Relaxed crystal structures

Ga2TaSbO8 (C2/c), relaxed in r2SCAN:
{"group": "C2/c", "cell": {"a": 9.169, "b": 11.155, "c": 4.985, "beta": 90.28}, "sites": [["Ta", "4e", 0, 0.3457, 0.25], ["Sb", "4e", 0, 0.8328, 0.25], ["Ga", "8f", 0.2417, 0.0802, 0.2501], ["O", "8f", 0.8659, 0.056, 0.9196], ["O", "8f", 0.8632, 0.5545, 0.9244], ["O", "8f", 0.8857, 0.1962, 0.4193], ["O", "8f", 0.8855, 0.6934, 0.4227]]}

GaSnTaO6 (P42nm), relaxed in r2SCAN:
{"group": "P4_2nm", "cell": {"a": 4.684, "c": 9.247}, "sites": [["Sn", "2a", 0, 0, 0], ["Ga", "2a", 0, 0, 0.3308], ["Ta", "2a", 0, 0, 0.6656], ["O", "4c", 0.3094, 0.3094, -0.0003], ["O", "4c", 0.3005, 0.3005, 0.326], ["O", "4c", 0.3012, 0.3012, 0.6699]]}

Ga2TaSbO8 (Pc), relaxed in r2SCAN:
{"group": "Pc", "cell": {"a": 5.54, "b": 9.248, "c": 5.541, "beta": 113.45}, "sites": [["Ga", "2a", 0, 0.1273, 0.5], ["Ta", "2a", 0.5105, 0.1237, 0.0194], ["Ga", "2a", 0.4884, 0.3771, 0.5011], ["Sb", "2a", 0.002, 0.3747, 0.0051], ["O", "2a", 0.1457, 0.2748, 0.3481], ["O", "2a", 0.8435, 0.9749, 0.64], ["O", "2a", 0.652, 0.2788, 0.8488], ["O", "2a", 0.3483, 0.9702, 0.1549], ["O", "2a", 0.8406, 0.5255, 0.1568], ["O", "2a", 0.153, 0.2234, 0.8501], ["O", "2a", 0.3406, 0.5248, 0.6582], ["O", "2a", 0.6435, 0.2254, 0.3455]]}

Ga2TaSbO8 (P2/c), relaxed in r2SCAN:
{"group": "P2/c", "cell": {"a": 4.587, "b": 11.15, "c": 4.988, "beta": 90.26}, "sites": [["Ga", "2e", 0, 0.0816, 0.25], ["Ga", "2e", 0, 0.5787, 0.25], ["Ta", "2f", 0.5, 0.8399, 0.25], ["Sb", "2f", 0.5, 0.3383, 0.25], ["O", "4g", 0.2285, 0.0557, 0.9194], ["O", "4g", 0.7708, 0.4455, 0.0758], ["O", "4g", 0.2717, 0.1947, 0.4207], ["O", "4g", 0.7292, 0.305, 0.5793]]}

Ga3AlTa2Sb2O16 (P2), relaxed in r2SCAN:
{"group": "P2", "cell": {"a": 4.562, "b": 11.102, "c": 4.965, "beta": 90.47}, "sites": [["Ga", "1a", 0, 0.082, 0], ["Ga", "1b", 0, 0.9181, 0.5], ["Ga", "1a", 0, 0.5763, 0], ["Al", "1b", 0, 0.4229, 0.5], ["Ta", "1c", 0.5, 0.839, 0], ["Ta", "1d", 0.5, 0.1626, 0.5], ["Sb", "1c", 0.5, 0.3402, 0], ["Sb", "1d", 0.5, 0.6584, 0.5], ["O", "2e", 0.2296, 0.0564, 0.6693], ["O", "2e", 0.7716, 0.9437, 0.8302], ["O", "2e", 0.7751, 0.4438, 0.817], ["O", "2e", 0.2259, 0.5501, 0.6704], ["O", "2e", 0.2725, 0.1958, 0.1685], ["O", "2e", 0.7293, 0.8031, 0.3299], ["O", "2e", 0.7351, 0.3088, 0.3333], ["O", "2e", 0.2707, 0.6927, 0.1696]]}

Ga2AlTaSb2O12 (P2/c), relaxed in r2SCAN:
{"group": "P2/c", "cell": {"a": 4.547, "b": 16.613, "c": 4.97, "beta": 90.31}, "sites": [["Al", "2e", 0, 0.0505, 0.25], ["Ga", "2e", 0, 0.7205, 0.25], ["Ga", "2e", 0, 0.3837, 0.25], ["Ta", "2f", 0.5, 0.8966, 0.25], ["Sb", "2f", 0.5, 0.2217, 0.25], ["Sb", "2f", 0.5, 0.5576, 0.25], ["O", "4g", 0.2214, 0.0354, 0.9261], ["O", "4g", 0.2666, 0.1249, 0.417], ["O", "4g", 0.7287, 0.2006, 0.5816], ["O", "4g", 0.7703, 0.2946, 0.0766], ["O", "4g", 0.2305, 0.3687, 0.9229], ["O", "4g", 0.2678, 0.4632, 0.4179]]}

Bi4Ga2O9 (P21/c), relaxed in r2SCAN:
{"group": "P2_1/c", "cell": {"a": 7.835, "b": 11.374, "c": 11.499, "beta": 107.88}, "sites": [["Bi", "4e", 0.489, 0.0804, 0.7817], ["Bi", "4e", 0.0129, 0.0797, 0.8015], ["Bi", "4e", 0.3301, 0.1018, 0.4191], ["Bi", "4e", 0.8464, 0.1496, 0.4242], ["Ga", "4e", 0.2291, 0.2058, 0.1371], ["Ga", "4e", 0.6639, 0.2, 0.1243], ["O", "4e", 0.8301, 0.228, 0.7564], ["O", "4e", 0.2194, 0.1788, 0.7509], ["O", "4e", 0.2539, 0.0616, 0.2107], ["O", "4e", 0.0679, 0.229, 0.9883], ["O", "4e", 0.4503, 0.2613, 0.1339], ["O", "4e", 0.6634, 0.235, 0.969], ["O", "4e", 0.6933, 0.0466, 0.1755], ["O", "4e", 0.1126, 0.9707, 0.3906], ["O", "4e", 0.562, 0.0028, 0.4013]]}

Ga3AlTa2Sb2O16 (P1), relaxed in r2SCAN:
{"group": "P1", "cell": {"a": 5.513, "b": 9.225, "c": 5.512, "alpha": 90.01, "beta": 113.55, "gamma": 90.04}, "sites": [["Ga", "1a", 0, 0.128, 0.5], ["Ga", "1a", -0.0004, 0.8712, 0.0005], ["Ta", "1a", 0.5105, 0.1246, 0.0205], ["Ta", "1a", 0.51, 0.875, 0.5199], ["Al", "1a", 0.4869, 0.3757, 0.5011], ["Ga", "1a", 0.4865, 0.619, 0.0019], ["Sb", "1a", 0.0006, 0.3733, 0.0051], ["Sb", "1a", 0.0014, 0.6215, 0.5055], ["O", "1a", 0.1519, 0.2768, 0.3544], ["O", "1a", 0.1439, 0.7201, 0.8504], ["O", "1a", 0.8446, 0.974, 0.6412], ["O", "1a", 0.8454, 0.027, 0.1417], ["O", "1a", 0.6441, 0.2797, 0.8402], ["O", "1a", 0.6517, 0.7194, 0.3496], ["O", "1a", 0.3481, 0.969, 0.1537], ["O", "1a", 0.348, 0.0292, 0.6554], ["O", "1a", 0.8393, 0.5241, 0.154], ["O", "1a", 0.8311, 0.4706, 0.6505], ["O", "1a", 0.1497, 0.2221, 0.851], ["O", "1a", 0.1517, 0.7747, 0.3513], ["O", "1a", 0.3411, 0.5191, 0.6558], ["O", "1a", 0.3446, 0.4715, 0.1673], ["O", "1a", 0.6374, 0.2286, 0.347], ["O", "1a", 0.6422, 0.7733, 0.8477]]}

Ga2TaSbO8 (Imm2), relaxed in r2SCAN:
{"group": "Imm2", "cell": {"a": 6.561, "b": 6.542, "c": 6.071}, "sites": [["Ga", "2a", 0, 0, 0], ["Ta", "2a", 0, 0, 0.5142], ["Ga", "2b", 0, 0.5, 0.2458], ["Sb", "2b", 0, 0.5, 0.7549], ["O", "4d", 0, 0.3013, 0.9985], ["O", "4d", 0, 0.3066, 0.5012], ["O", "4c", 0.1988, 0, 0.7451], ["O", "4c", 0.1944, 0, 0.2521]]}

Ga2TaSbO8 (P2/c), relaxed in r2SCAN:
{"group": "P2/c", "cell": {"a": 4.75, "b": 11.669, "c": 5.121, "beta": 89.37}, "sites": [["Ga", "2e", 0, 0.0586, 0.25], ["Ta", "2e", 0, 0.7963, 0.25], ["Ga", "2f", 0.5, 0.5588, 0.25], ["Sb", "2f", 0.5, 0.2995, 0.25], ["O", "4g", 0.1895, 0.0731, 0.9239], ["O", "4g", 0.3004, 0.5713, 0.9257], ["O", "4g", 0.2391, 0.1902, 0.4192], ["O", "4g", 0.2667, 0.6912, 0.419]]}
